Relaxed surfaces of Pd2Te (Cmc21)

Miller indices refer to the conventional cell with roughly a = 3.5 Å, b = 17.8 Å, c = 7.0 Å. A slab's termination, or an adsorbate's site, needn't be the most stable one. Unless it was free, the lattice is the bulk crystal's, which may come from another functional.

A (111) slab (32 Pd and 16 Te atoms), relaxed in r2SCAN with the first 18 atoms held:
48
Lattice="7.843 0 0 0.9027 8.7671 0 0 0 27.0244" pbc="T T F"
Te 3.048 0.683 11.403
Pd 5.361 5.426 11.417
Te 6.736 3.111 11.739
Pd 0.389 0.141 12.002
Te 2.815 4.765 12.056
Te 6.969 7.145 12.642
Pd 5.33 0.924 12.72
Pd 4.31 7.428 13.399
Pd 2.562 2.295 13.625
Pd 1.409 6.434 13.777
Pd 7.477 2.112 14.143
Pd 6.483 4.826 14.11
Te 1.243 0.062 14.646
Pd 3.555 4.805 14.659
Te 4.931 2.49 14.982
Pd 7.329 8.286 15.245
Te 1.009 4.144 15.299
Te 5.164 6.523 15.885
Te 4.475 4.911 7.244
Te 4.894 0.561 7.89
Pd 3.308 2.589 8.049
Te 0.715 2.967 8.273
Pd 5.956 3.073 8.286
Pd 4.187 7.26 8.273
Pd 6.555 5.765 8.78
Pd 2.381 5.013 8.919
Te 0.932 7.274 8.908
Pd 1.715 0.592 9.083
Pd 6.866 1.041 9.807
Pd 5.847 7.96 10.319
Pd 4.32 2.906 10.651
Pd 2.966 7.055 10.773
Pd 1.376 2.763 10.917
Pd 8.287 5.463 10.939
Pd 3.549 0.387 15.91
Pd 2.508 6.732 16.392
Pd 7.562 5.94 16.846
Pd 0.856 1.753 17.014
Pd 2.645 3.98 17.333
Pd 5.842 1.725 17.386
Pd 5.191 4.621 17.875
Te 8.175 8.274 18.049
Pd 5.556 7.884 18.322
Te 3.388 1.662 18.417
Te 7.598 3.726 18.541
Pd 2.855 8.283 18.629
Pd 1.537 5.857 18.899
Te 4.004 6.138 19.677

A (111) slab (64 Pd and 32 Te atoms), relaxed in r2SCAN with the first 34 atoms held:
96
Lattice="8.8134 0 0 -1.6066 15.6035 0 0 0 27.25" pbc="T T F"
Pd 5.143 3.025 11.643
Te 0.189 4.84 11.629
Pd 4.34 10.827 11.643
Te -0.615 12.642 11.629
Te 2.982 1.42 11.965
Te 2.178 9.221 11.965
Pd -0.623 7.429 12.228
Pd -1.427 15.231 12.228
Te 4.225 5.49 12.282
Te 3.422 13.292 12.282
Te 7.018 1.601 12.868
Pd 0.662 2.594 12.946
Te 6.215 9.402 12.868
Pd -0.141 10.396 12.946
Pd 7.027 4.275 13.625
Pd 6.223 12.076 13.625
Pd 1.742 5.489 13.851
Pd 0.938 13.29 13.851
Pd 5.741 7.059 14.002
Pd 4.938 14.861 14.002
Pd 4.662 1.847 14.336
Pd 3.858 9.649 14.336
Pd 2.063 0.581 14.369
Pd 1.26 8.382 14.369
Pd 4.34 4.757 14.885
Te -0.615 6.572 14.872
Pd 3.537 12.559 14.885
Te -1.418 14.374 14.872
Te 2.178 3.152 15.207
Te 1.375 10.954 15.207
Pd 8.19 1.36 15.471
Te 3.422 7.222 15.524
Pd 7.387 9.161 15.471
Te 2.619 15.024 15.524
Te 5.464 14.792 7.516
Te 0.289 3.143 7.743
Pd 0.451 0.544 7.775
Pd 2.293 4.729 8.044
Pd 1.746 9.825 8.027
Te -0.723 10.733 7.982
Te 1.367 15.09 8.216
Pd 2.694 2.062 8.297
Te 2.076 7.272 8.381
Pd 1.162 12.484 8.39
Pd 6.01 12.38 8.468
Pd 5.262 0.948 8.599
Pd 4.281 8.723 8.648
Te 4.82 3.485 8.878
Te 3.712 11.225 8.946
Te 6.609 7.4 9.039
Pd -0.102 5.633 9.108
Pd 3.592 13.862 9.215
Pd 4.301 6.01 9.385
Pd -0.861 14.015 9.392
Pd 7.363 3.023 9.699
Pd 0.086 8.552 9.844
Pd 7.499 0.177 9.921
Pd 6.485 9.982 9.981
Pd 0.929 1.604 10.352
Pd 2.597 3.872 10.726
Pd 1.676 11.493 10.836
Pd 6.537 5.547 10.988
Pd 2.005 6.734 11.109
Pd 5.709 13.261 11.073
Pd 1.317 14.432 11.05
Pd 4.717 7.941 11.307
Pd 5.308 0.204 11.422
Te 6.259 3.382 16.055
Te 5.404 11.141 16.1
Pd -0.885 12.099 16.094
Pd -0.03 4.404 16.216
Pd 5.332 13.821 16.636
Pd 6.188 6.045 16.679
Pd 5.825 0.992 17.066
Pd 1.093 7.133 17.171
Pd 5.03 8.706 17.179
Pd 0.104 15.039 17.2
Pd 1.367 2.279 17.606
Pd 0.605 9.966 17.559
Pd 4.021 3.401 17.692
Pd 3.298 11.125 17.775
Pd 2.584 13.745 17.796
Pd 3.711 6.221 17.976
Te 7.477 8.306 18.242
Te 8.255 0.573 18.344
Pd 7.403 3.096 18.463
Pd 6.692 10.882 18.498
Te 0.376 12.466 18.533
Te 1.537 4.739 18.615
Te 3.624 0.828 18.674
Te 2.739 8.695 18.727
Pd 7.92 5.765 18.751
Pd 6.907 13.616 18.856
Pd 4.489 14.909 19.229
Te 5.561 4.845 19.395
Te 4.74 12.342 19.707

A (130) slab (32 Pd and 16 Te atoms), relaxed in r2SCAN with the first 18 atoms held:
48
Lattice="6.8813 0 0 0 10.2954 0 0 0 26.7079" pbc="T T F"
Pd 6.075 1.254 11.029
Pd 4.913 8.766 11.454
Pd 5.081 5.778 11.745
Pd 1.64 2.454 11.816
Pd 1.472 9.762 12.107
Pd 2.635 6.978 12.532
Te 0.033 7.383 12.797
Te 3.208 4.305 13.029
Pd 0.508 4.678 13.274
Pd 3.948 1.491 13.434
Te 6.649 1.865 13.679
Te 3.474 9.082 13.911
Pd 6.075 9.487 14.176
Pd 4.913 6.703 14.601
Pd 5.081 3.715 14.892
Pd 1.64 0.391 14.963
Pd 1.472 7.699 15.254
Pd 2.635 4.915 15.679
Te 3.454 2.533 7.437
Te 6.779 5.783 7.518
Pd 4.396 4.928 7.956
Pd 6.074 2.732 8.361
Pd 4.578 0.329 8.525
Pd 1.707 4.208 8.781
Pd 5.203 7.601 8.763
Pd 1.624 1.387 9.043
Te 0.018 9.524 9.326
Pd 2.598 8.836 9.665
Te 3.206 6.305 9.802
Pd 0.596 6.573 10.11
Pd 3.952 3.38 10.402
Te 6.67 3.906 10.598
Te 3.482 0.75 10.855
Te 0.041 5.42 15.853
Te 3.229 2.264 16.11
Pd 0.511 2.789 16.306
Pd 4.037 9.892 16.598
Te 6.647 10.16 16.906
Pd 6.039 7.629 17.043
Te 3.459 6.941 17.382
Pd 5.065 4.782 17.665
Pd 5.148 1.961 17.927
Pd 1.762 8.864 17.945
Pd 1.138 5.84 18.183
Pd 2.633 3.438 18.347
Pd 0.955 1.241 18.752
Te 3.339 0.387 19.19
Te 0.014 3.636 19.271
